Relaxed structures from a DFT study of the gas-phase silylation IrCp(CO)2 + SiH4 → Ir(SiH3)(CO)2 + CpH

They can include metastable forms and fragments. Learned potentials proposed many of the starting structures.

A free molecule (2 C, 3 H, 1 Ir, 2 O and 1 Si atoms, singlet), relaxed in ωB97X-D3(BJ):
9
pbc="F F F"
Ir -0.677 -0.547 0.966
C -0.048 -2.181 0.219
O 0.494 -3.097 -0.196
C -0.36 1.109 1.851
O 0.003 2.062 2.366
Si 0.047 0.48 -0.955
H 0.931 -0.381 -1.788
H -1.169 0.803 -1.761
H 0.779 1.751 -0.703

The products' complex (7 C, 9 H, 1 Ir, 2 O and 1 Si atoms, singlet), relaxed in ωB97X-D3(BJ):
20
pbc="F F F"
Ir -0.101 -0.388 -0.547
C -0.963 -1.022 1.464
H -1.627 -1.871 1.637
C -1.311 0.426 1.811
H -1.318 0.623 2.903
C -0.129 1.043 1.067
H 0.002 2.12 0.941
C 1.012 0.154 1.212
H 2.07 0.41 1.186
C 0.454 -1.149 1.451
H 1.025 -2.075 1.541
C 0.481 -1.869 -1.618
O 0.834 -2.747 -2.258
C -1.677 0.118 -1.5
O -2.602 0.468 -2.071
Si 1.281 0.985 -1.922
H 2.445 0.296 -2.552
H 1.853 2.092 -1.098
H -2.276 0.746 1.396
H 0.546 1.64 -3.045

An intermediate (7 C, 9 H, 1 Ir, 2 O and 1 Si atoms, singlet), relaxed in ωB97X-D3(BJ):
20
pbc="F F F"
Ir -0.155 0.373 -0.846
C -1.111 -0.831 2.158
H -1.605 -1.717 2.559
C -1.774 0.336 1.657
H -2.852 0.515 1.674
C -0.811 1.248 1.194
H -0.986 2.302 0.976
C 0.483 0.591 1.263
H 1.435 1.121 1.324
C 0.243 -0.685 1.927
H 1.021 -1.417 2.154
C -0.802 -1.497 -0.65
O -1.116 -2.587 -0.64
C -0.731 0.584 -2.622
O -1.056 0.764 -3.703
Si 1.955 -0.137 -1.708
H 3.014 0.327 -0.772
H 2.121 -1.61 -1.879
H 2.219 0.484 -3.034
H 0.507 1.836 -1.031
